Relaxed structures from a DFT study of In on Zn's site at the threading mixed (a+c) dislocation in ZnO (P63mc)

They can include metastable forms and reference structures, such as a clean host or a free molecule. Learned potentials proposed many of the starting structures, and made any amorphous part.

The defect in the perfect supercell (InO336Zn335), relaxed in r2SCAN:
672
Lattice="17.7938 -19.6126 0 21.0291 19.6126 0 0 0 10.4225" pbc="T T T"
Zn 16.13 -14.875 0.02
Zn 19.458 -14.874 0.02
Zn 17.794 -12.112 -0.001
Zn 1.654 -1.009 0.02
Zn 37.169 -1.009 0.02
Zn 4.878 -0.949 -0.001
Zn 3.318 1.873 0.02
Zn 35.504 1.873 0.02
O 16.182 -14.946 1.991
O 19.406 -14.946 1.991
O 22.646 -14.943 1.974
O 11.322 -12.142 1.967
O 14.556 -12.14 1.973
O 17.794 -12.14 1.976
O 21.032 -12.139 1.973
O 24.266 -12.141 1.967
O 9.705 -9.34 1.963
O 12.939 -9.337 1.965
O 16.175 -9.338 1.967
O 19.413 -9.337 1.967
O 22.649 -9.337 1.965
O 25.883 -9.339 1.963
O 8.088 -6.539 1.963
O 11.322 -6.537 1.963
O 14.558 -6.536 1.963
O 17.794 -6.536 1.963
O 21.03 -6.535 1.962
O 24.266 -6.536 1.962
O 27.5 -6.538 1.962
O 30.734 -6.539 1.963
O 6.471 -3.738 1.967
O 9.706 -3.736 1.963
O 12.941 -3.735 1.962
O 16.177 -3.734 1.961
O 19.412 -3.734 1.961
O 22.647 -3.734 1.961
O 25.882 -3.735 1.961
O 29.116 -3.736 1.963
O 32.351 -3.738 1.967
O 1.618 -0.928 1.991
O 4.854 -0.935 1.976
O 8.09 -0.934 1.967
O 11.325 -0.933 1.963
O 14.56 -0.933 1.961
O 17.794 -0.933 1.96
O 21.029 -0.933 1.96
O 24.263 -0.933 1.961
O 27.498 -0.933 1.962
O 30.733 -0.934 1.967
O 33.969 -0.935 1.976
O 37.205 -0.928 1.99
O 3.23 1.865 1.991
O 6.473 1.869 1.973
O 9.709 1.869 1.965
O 12.943 1.869 1.962
O 16.177 1.869 1.96
O 19.411 1.869 1.96
O 22.645 1.869 1.96
O 25.879 1.869 1.962
O 29.113 1.869 1.965
O 32.349 1.869 1.973
O 35.593 1.864 1.991
O 8.089 4.67 1.967
O 11.325 4.67 1.962
O 14.56 4.67 1.961
O 17.794 4.67 1.96
O 21.028 4.67 1.96
O 24.263 4.67 1.961
O 27.498 4.67 1.963
O 30.734 4.67 1.967
O 33.971 4.669 1.974
O 9.707 7.471 1.963
O 12.941 7.471 1.961
O 16.177 7.471 1.961
O 19.411 7.471 1.961
O 22.646 7.471 1.961
O 25.881 7.471 1.962
O 29.116 7.47 1.964
O 11.324 10.272 1.962
O 14.558 10.271 1.962
O 17.794 10.271 1.962
O 21.029 10.272 1.963
O 24.264 10.271 1.963
O 27.499 10.271 1.963
O 16.175 13.071 1.965
O 19.411 13.073 1.967
O 22.646 13.073 1.967
O 25.882 13.071 1.965
O 17.793 15.873 1.973
O 21.029 15.877 1.974
O 24.264 15.873 1.973
O 17.794 -17.745 2.066
Zn 14.548 -15.871 2.614
Zn 21.04 -15.871 2.614
Zn 12.935 -13.071 2.6
Zn 16.172 -13.057 2.608
Zn 19.416 -13.057 2.608
Zn 22.653 -13.07 2.6
Zn 11.321 -10.271 2.593
Zn 14.556 -10.264 2.596
Zn 17.794 -10.262 2.597
Zn 21.033 -10.263 2.596
Zn 24.267 -10.27 2.592
Zn 27.501 -10.273 2.59
Zn 9.707 -7.472 2.591
Zn 12.94 -7.467 2.591
Zn 16.176 -7.465 2.591
Zn 19.412 -7.465 2.591
Zn 22.648 -7.466 2.59
Zn 25.882 -7.47 2.59
Zn 29.115 -7.473 2.589
Zn 4.859 -4.678 2.596
Zn 8.092 -4.673 2.592
Zn 11.325 -4.668 2.59
Zn 14.56 -4.666 2.589
Zn 17.794 -4.666 2.589
Zn 21.029 -4.666 2.588
Zn 24.264 -4.667 2.589
Zn 27.497 -4.67 2.589
Zn 30.73 -4.674 2.591
Zn 3.249 -1.882 2.608
Zn 6.48 -1.873 2.597
Zn 9.711 -1.869 2.592
Zn 12.944 -1.867 2.589
Zn 16.178 -1.866 2.588
Zn 19.412 -1.866 2.588
Zn 22.645 -1.866 2.588
Zn 25.878 -1.867 2.589
Zn 29.111 -1.87 2.591
Zn 32.342 -1.874 2.597
Zn 35.574 -1.882 2.608
Zn 4.871 0.929 2.608
Zn 8.098 0.933 2.596
Zn 11.329 0.934 2.591
Zn 14.562 0.935 2.588
Zn 17.795 0.935 2.588
Zn 21.028 0.935 2.588
Zn 24.261 0.934 2.588
Zn 27.493 0.934 2.591
Zn 30.724 0.932 2.596
Zn 33.952 0.928 2.608
Zn 6.478 3.739 2.6
Zn 9.711 3.737 2.592
Zn 12.944 3.736 2.589
Zn 16.177 3.736 2.588
Zn 19.411 3.736 2.588
Zn 22.645 3.736 2.588
Zn 25.879 3.736 2.589
Zn 29.112 3.736 2.592
Zn 32.345 3.738 2.6
Zn 8.092 6.54 2.593
Zn 11.325 6.538 2.59
Zn 14.559 6.537 2.588
Zn 17.794 6.536 2.588
Zn 21.028 6.536 2.588
Zn 24.263 6.537 2.589
Zn 27.497 6.537 2.59
Zn 30.731 6.539 2.594
Zn 12.94 9.337 2.589
Zn 16.176 9.337 2.589
Zn 19.411 9.336 2.59
Zn 22.646 9.336 2.59
Zn 25.881 9.337 2.59
Zn 29.116 9.338 2.591
Zn 14.555 12.136 2.591
Zn 17.792 12.136 2.592
Zn 21.029 12.135 2.593
Zn 24.265 12.136 2.593
Zn 27.502 12.137 2.591
Zn 16.169 14.934 2.596
Zn 19.41 14.934 2.6
Zn 22.647 14.934 2.6
Zn 21.029 17.732 2.614
Zn 17.794 -15.829 2.68
Zn 1.66 0.909 2.68
Zn 37.163 0.909 2.68
O 14.555 -15.875 4.589
O 17.794 -15.878 4.643
O 21.033 -15.875 4.589
O 12.94 -13.074 4.578
O 16.176 -13.07 4.584
O 19.412 -13.07 4.584
O 22.647 -13.074 4.578
O 11.324 -10.273 4.571
O 14.558 -10.269 4.573
O 17.794 -10.269 4.575
O 21.03 -10.268 4.573
O 24.264 -10.272 4.57
O 27.499 -10.274 4.568
O 9.707 -7.472 4.568
O 12.942 -7.469 4.569
O 16.177 -7.468 4.569
O 19.412 -7.467 4.569
O 22.647 -7.468 4.568
O 25.881 -7.471 4.567
O 29.115 -7.473 4.567
O 4.857 -4.673 4.573
O 8.091 -4.671 4.569
O 11.325 -4.669 4.568
O 14.56 -4.667 4.567
O 17.794 -4.667 4.566
O 21.029 -4.667 4.566
O 24.263 -4.668 4.566
O 27.497 -4.67 4.567
O 30.731 -4.672 4.569
O 3.24 -1.872 4.584
O 6.474 -1.87 4.575
O 9.709 -1.869 4.569
O 12.943 -1.867 4.567
O 16.177 -1.866 4.566
O 19.411 -1.866 4.565
O 22.645 -1.866 4.566
O 25.879 -1.868 4.567
O 29.113 -1.869 4.569
O 32.348 -1.871 4.575
O 35.583 -1.872 4.584
O 1.617 0.934 4.643
O 4.858 0.932 4.584
O 8.093 0.933 4.573
O 11.327 0.934 4.568
O 14.56 0.935 4.566
O 17.794 0.935 4.565
O 21.028 0.935 4.565
O 24.262 0.934 4.566
O 27.496 0.933 4.568
O 30.729 0.932 4.573
O 33.964 0.931 4.584
O 37.206 0.934 4.643
O 6.472 3.736 4.578
O 9.707 3.736 4.57
O 12.942 3.736 4.567
O 16.177 3.736 4.566
O 19.411 3.736 4.565
O 22.646 3.736 4.566
O 25.88 3.736 4.567
O 29.115 3.735 4.57
O 32.351 3.735 4.578
O 8.088 6.538 4.571
O 11.323 6.537 4.568
O 14.559 6.537 4.566
O 17.794 6.537 4.566
O 21.029 6.537 4.566
O 24.264 6.537 4.567
O 27.499 6.537 4.568
O 30.735 6.537 4.572
O 12.939 9.338 4.567
O 16.175 9.338 4.567
O 19.411 9.339 4.568
O 22.646 9.339 4.568
O 25.882 9.338 4.568
O 29.118 9.338 4.569
O 14.556 12.138 4.568
O 17.793 12.139 4.57
O 21.029 12.14 4.571
O 24.265 12.139 4.57
O 27.502 12.139 4.569
O 16.172 14.939 4.573
O 19.411 14.941 4.578
O 22.647 14.941 4.578
O 21.029 17.74 4.589
Zn 16.155 -14.925 5.221
Zn 19.432 -14.925 5.221
Zn 22.659 -14.936 5.212
Zn 11.318 -12.137 5.2
Zn 14.551 -12.13 5.204
Zn 17.794 -12.129 5.208
Zn 21.037 -12.129 5.204
Zn 24.27 -12.136 5.2
Zn 9.704 -9.339 5.197
Zn 12.938 -9.333 5.198
Zn 16.175 -9.331 5.199
Zn 19.413 -9.331 5.199
Zn 22.651 -9.332 5.197
Zn 25.884 -9.337 5.196
Zn 8.09 -6.54 5.196
Zn 11.323 -6.535 5.196
Zn 14.559 -6.533 5.195
Zn 17.794 -6.532 5.195
Zn 21.03 -6.532 5.195
Zn 24.265 -6.534 5.195
Zn 27.498 -6.538 5.195
Zn 30.732 -6.541 5.196
Zn 6.476 -3.741 5.199
Zn 9.709 -3.737 5.196
Zn 12.943 -3.734 5.194
Zn 16.177 -3.732 5.194
Zn 19.412 -3.732 5.194
Zn 22.646 -3.733 5.194
Zn 25.88 -3.735 5.194
Zn 29.113 -3.738 5.196
Zn 32.346 -3.742 5.199
Zn 1.623 -0.962 5.221
Zn 37.2 -0.962 5.221
Zn 4.863 -0.94 5.208
Zn 8.096 -0.936 5.199
Zn 11.328 -0.934 5.195
Zn 14.561 -0.932 5.194
Zn 17.795 -0.932 5.193
Zn 21.028 -0.932 5.193
Zn 24.262 -0.933 5.194
Zn 27.494 -0.934 5.195
Zn 30.726 -0.937 5.199
Zn 33.959 -0.941 5.207
Zn 3.261 1.877 5.221
Zn 6.485 1.869 5.204
Zn 9.714 1.869 5.197
Zn 12.945 1.869 5.194
Zn 16.178 1.869 5.193
Zn 19.411 1.869 5.193
Zn 22.645 1.869 5.193
Zn 25.877 1.868 5.194
Zn 29.109 1.868 5.197
Zn 32.338 1.868 5.204
Zn 35.561 1.876 5.221
Zn 8.095 4.672 5.2
Zn 11.327 4.67 5.196
Zn 14.56 4.67 5.194
Zn 17.794 4.67 5.193
Zn 21.028 4.67 5.193
Zn 24.262 4.67 5.194
Zn 27.495 4.67 5.196
Zn 30.727 4.671 5.2
Zn 33.957 4.676 5.212
Zn 9.709 7.473 5.196
Zn 12.942 7.47 5.194
Zn 16.176 7.47 5.194
Zn 19.411 7.47 5.194
Zn 22.646 7.47 5.194
Zn 25.88 7.47 5.195
Zn 29.114 7.471 5.197
Zn 11.323 10.272 5.195
Zn 14.557 10.269 5.195
Zn 17.793 10.269 5.196
Zn 21.028 10.269 5.196
Zn 24.264 10.269 5.196
Zn 27.5 10.27 5.196
Zn 16.172 13.067 5.197
Zn 19.41 13.067 5.2
Zn 22.647 13.067 5.2
Zn 25.885 13.068 5.198
Zn 17.787 15.863 5.204
Zn 21.029 15.862 5.212
Zn 24.27 15.864 5.204
Zn 17.794 -17.745 5.269
O 16.159 -14.928 7.2
O 19.429 -14.928 7.2
O 22.652 -14.94 7.191
O 11.319 -12.139 7.178
O 14.551 -12.132 7.182
O 17.794 -12.135 7.186
O 21.037 -12.132 7.182
O 24.268 -12.138 7.178
O 9.704 -9.339 7.175
O 12.937 -9.335 7.175
O 16.175 -9.335 7.177
O 19.413 -9.334 7.177
O 22.651 -9.334 7.175
O 25.884 -9.338 7.174
O 8.088 -6.539 7.174
O 11.322 -6.536 7.173
O 14.558 -6.535 7.173
O 17.794 -6.534 7.173
O 21.03 -6.534 7.173
O 24.266 -6.535 7.172
O 27.5 -6.537 7.173
O 30.733 -6.54 7.173
O 6.473 -3.739 7.177
O 9.707 -3.736 7.174
O 12.942 -3.734 7.172
O 16.177 -3.734 7.172
O 19.412 -3.733 7.172
O 22.647 -3.734 7.172
O 25.881 -3.734 7.172
O 29.115 -3.737 7.174
O 32.349 -3.74 7.177
O 1.622 -0.957 7.2
O 37.2 -0.957 7.2
O 4.858 -0.937 7.186
O 8.092 -0.935 7.177
O 11.326 -0.933 7.173
O 14.56 -0.933 7.172
O 17.794 -0.932 7.171
O 21.029 -0.932 7.171
O 24.263 -0.933 7.172
O 27.496 -0.933 7.173
O 30.73 -0.935 7.177
O 33.964 -0.938 7.186
O 3.257 1.875 7.2
O 6.482 1.87 7.182
O 9.713 1.869 7.175
O 12.945 1.869 7.172
O 16.178 1.869 7.171
O 19.411 1.869 7.171
O 22.645 1.869 7.171
O 25.878 1.869 7.172
O 29.11 1.869 7.175
O 32.34 1.869 7.182
O 35.565 1.875 7.2
O 8.093 4.671 7.178
O 11.326 4.67 7.174
O 14.56 4.67 7.172
O 17.794 4.67 7.171
O 21.028 4.67 7.171
O 24.262 4.67 7.172
O 27.496 4.67 7.174
O 30.73 4.67 7.178
O 33.964 4.672 7.191
O 9.708 7.472 7.174
O 12.942 7.47 7.172
O 16.177 7.47 7.172
O 19.411 7.47 7.172
O 22.646 7.47 7.172
O 25.88 7.47 7.173
O 29.115 7.471 7.175
O 11.324 10.272 7.173
O 14.558 10.269 7.173
O 17.793 10.27 7.174
O 21.029 10.27 7.174
O 24.264 10.27 7.174
O 27.499 10.27 7.174
O 16.174 13.068 7.175
O 19.41 13.069 7.178
O 22.647 13.069 7.178
O 25.883 13.068 7.176
O 17.789 15.865 7.182
O 21.029 15.87 7.19
O 24.268 15.865 7.182
O 17.794 -17.745 7.283
Zn 14.543 -15.868 7.826
Zn 21.045 -15.868 7.827
Zn 17.794 -15.823 7.766
Zn 12.933 -13.066 7.809
Zn 22.655 -13.066 7.809
Zn 16.169 -13.046 7.813
Zn 19.42 -13.046 7.813
Zn 11.32 -10.269 7.804
Zn 14.554 -10.259 7.805
Zn 17.794 -10.258 7.806
Zn 21.034 -10.258 7.805
Zn 24.268 -10.268 7.803
Zn 27.501 -10.272 7.801
Zn 9.707 -7.472 7.802
Zn 12.94 -7.465 7.802
Zn 16.176 -7.463 7.802
Zn 19.413 -7.463 7.802
Zn 22.649 -7.464 7.801
Zn 25.882 -7.47 7.801
Zn 29.115 -7.473 7.801
Zn 4.862 -4.682 7.805
Zn 8.094 -4.674 7.803
Zn 11.326 -4.668 7.801
Zn 14.56 -4.666 7.8
Zn 17.795 -4.665 7.8
Zn 21.029 -4.665 7.8
Zn 24.263 -4.667 7.8
Zn 27.496 -4.67 7.8
Zn 30.728 -4.675 7.802
Zn 3.256 -1.89 7.813
Zn 6.484 -1.875 7.807
Zn 9.713 -1.87 7.802
Zn 12.945 -1.867 7.8
Zn 16.178 -1.866 7.799
Zn 19.412 -1.865 7.799
Zn 22.645 -1.866 7.799
Zn 25.878 -1.868 7.8
Zn 29.109 -1.871 7.802
Zn 32.339 -1.876 7.806
Zn 35.566 -1.89 7.813
Zn 1.665 0.906 7.766
Zn 4.882 0.926 7.813
Zn 8.104 0.932 7.805
Zn 11.331 0.934 7.801
Zn 14.563 0.935 7.799
Zn 17.795 0.935 7.799
Zn 21.028 0.935 7.799
Zn 24.26 0.934 7.799
Zn 27.491 0.933 7.801
Zn 30.719 0.931 7.805
Zn 33.941 0.926 7.813
Zn 37.158 0.906 7.765
Zn 6.483 3.738 7.809
Zn 9.713 3.737 7.803
Zn 12.945 3.736 7.8
Zn 16.178 3.736 7.799
Zn 19.411 3.736 7.799
Zn 22.645 3.736 7.799
Zn 25.878 3.736 7.8
Zn 29.11 3.736 7.803
Zn 32.34 3.737 7.809
Zn 8.094 6.541 7.804
Zn 11.326 6.538 7.801
Zn 14.56 6.537 7.8
Zn 17.794 6.536 7.799
Zn 21.028 6.536 7.799
Zn 24.262 6.536 7.8
Zn 27.496 6.537 7.801
Zn 30.729 6.539 7.804
Zn 12.94 9.337 7.8
Zn 16.175 9.336 7.8
Zn 19.411 9.335 7.801
Zn 22.646 9.335 7.801
Zn 25.881 9.336 7.801
Zn 29.116 9.338 7.802
Zn 14.554 12.135 7.801
Zn 17.791 12.134 7.803
Zn 21.029 12.134 7.804
Zn 24.266 12.134 7.803
Zn 27.503 12.136 7.802
Zn 16.166 14.93 7.805
Zn 19.407 14.931 7.809
Zn 22.65 14.931 7.809
Zn 21.029 17.726 7.826
O 14.565 -15.881 9.81
O 21.023 -15.881 9.81
O 17.794 -15.784 9.783
O 12.942 -13.074 9.789
O 22.646 -13.073 9.789
O 16.172 -13.043 9.792
O 19.417 -13.042 9.792
O 11.324 -10.273 9.782
O 14.556 -10.259 9.783
O 17.794 -10.257 9.784
O 21.032 -10.258 9.783
O 24.264 -10.272 9.782
O 27.498 -10.274 9.779
O 9.709 -7.473 9.78
O 12.941 -7.466 9.779
O 16.177 -7.463 9.78
O 19.412 -7.463 9.78
O 22.648 -7.465 9.779
O 25.88 -7.471 9.779
O 29.113 -7.474 9.778
O 4.864 -4.681 9.783
O 8.095 -4.674 9.781
O 11.327 -4.669 9.779
O 14.56 -4.666 9.778
O 17.795 -4.665 9.778
O 21.029 -4.665 9.777
O 24.263 -4.667 9.777
O 27.495 -4.671 9.778
O 30.727 -4.675 9.78
O 3.261 -1.889 9.792
O 6.485 -1.876 9.785
O 9.714 -1.87 9.78
O 12.945 -1.867 9.778
O 16.178 -1.865 9.777
O 19.412 -1.865 9.777
O 22.645 -1.866 9.777
O 25.878 -1.868 9.778
O 29.109 -1.871 9.78
O 32.338 -1.876 9.784
O 35.561 -1.889 9.792
O 1.699 0.887 9.783
O 4.884 0.922 9.792
O 8.103 0.93 9.783
O 11.331 0.933 9.779
O 14.562 0.935 9.777
O 17.795 0.935 9.776
O 21.028 0.935 9.776
O 24.261 0.935 9.777
O 27.492 0.933 9.779
O 30.719 0.929 9.783
O 33.939 0.921 9.792
O 37.124 0.887 9.782
O 6.472 3.734 9.789
O 9.707 3.736 9.782
O 12.942 3.736 9.778
O 16.177 3.737 9.777
O 19.411 3.737 9.777
O 22.645 3.736 9.777
O 25.88 3.736 9.778
O 29.115 3.735 9.782
O 32.351 3.734 9.789
O 8.088 6.537 9.783
O 11.323 6.537 9.779
O 14.559 6.537 9.778
O 17.794 6.537 9.777
O 21.029 6.538 9.777
O 24.264 6.537 9.778
O 27.499 6.537 9.78
O 30.735 6.537 9.783
O 12.939 9.337 9.778
O 16.175 9.338 9.778
O 19.411 9.338 9.779
O 22.646 9.339 9.779
O 25.882 9.338 9.779
O 29.119 9.337 9.78
O 14.553 12.135 9.779
O 17.792 12.139 9.782
O 21.029 12.14 9.783
O 24.265 12.139 9.782
O 27.504 12.136 9.78
O 16.164 14.932 9.783
O 19.409 14.942 9.789
O 22.648 14.942 9.789
O 21.029 17.752 9.81
In 17.794 -17.746 10.411
Zn 22.663 -14.934 10.419
Zn 11.317 -12.137 10.412
Zn 14.542 -12.114 10.418
Zn 21.046 -12.114 10.418
Zn 24.271 -12.136 10.411
Zn 9.704 -9.339 10.408
Zn 12.934 -9.328 10.41
Zn 16.174 -9.325 10.411
Zn 19.415 -9.324 10.411
Zn 22.654 -9.327 10.41
Zn 25.884 -9.337 10.407
Zn 8.091 -6.542 10.408
Zn 11.323 -6.534 10.407
Zn 14.558 -6.531 10.407
Zn 17.794 -6.529 10.407
Zn 21.031 -6.53 10.407
Zn 24.266 -6.532 10.406
Zn 27.498 -6.538 10.406
Zn 30.73 -6.543 10.407
Zn 6.481 -3.745 10.412
Zn 9.711 -3.737 10.408
Zn 12.944 -3.733 10.406
Zn 16.177 -3.731 10.405
Zn 19.412 -3.731 10.405
Zn 22.646 -3.732 10.405
Zn 25.88 -3.734 10.406
Zn 29.111 -3.739 10.407
Zn 32.341 -3.746 10.411
Zn 8.102 -0.938 10.412
Zn 11.331 -0.934 10.407
Zn 14.562 -0.932 10.405
Zn 17.795 -0.931 10.405
Zn 21.028 -0.931 10.405
Zn 24.261 -0.932 10.405
Zn 27.492 -0.934 10.407
Zn 30.72 -0.939 10.411
Zn 33.944 -0.949 10.421
Zn 6.503 1.869 10.418
Zn 9.72 1.869 10.41
Zn 12.948 1.869 10.406
Zn 16.179 1.869 10.405
Zn 19.411 1.869 10.404
Zn 22.644 1.869 10.405
Zn 25.875 1.869 10.406
Zn 29.102 1.869 10.41
Zn 32.32 1.868 10.418
Zn 8.096 4.673 10.412
Zn 11.328 4.67 10.407
Zn 14.561 4.67 10.405
Zn 17.794 4.67 10.405
Zn 21.028 4.67 10.405
Zn 24.262 4.67 10.405
Zn 27.494 4.67 10.407
Zn 30.727 4.671 10.412
Zn 33.954 4.678 10.419
Zn 9.709 7.472 10.408
Zn 12.942 7.47 10.406
Zn 16.176 7.469 10.405
Zn 19.411 7.47 10.405
Zn 22.645 7.469 10.406
Zn 25.88 7.47 10.406
Zn 29.114 7.47 10.408
Zn 11.323 10.271 10.406
Zn 14.556 10.267 10.407
Zn 17.793 10.268 10.407
Zn 21.028 10.269 10.408
Zn 24.264 10.268 10.407
Zn 27.5 10.268 10.408
Zn 16.17 13.062 10.41
Zn 19.41 13.066 10.411
Zn 22.647 13.066 10.411
Zn 25.887 13.062 10.41
Zn 17.778 15.848 10.418
Zn 24.279 15.848 10.418
Zn 21.029 15.858 10.419
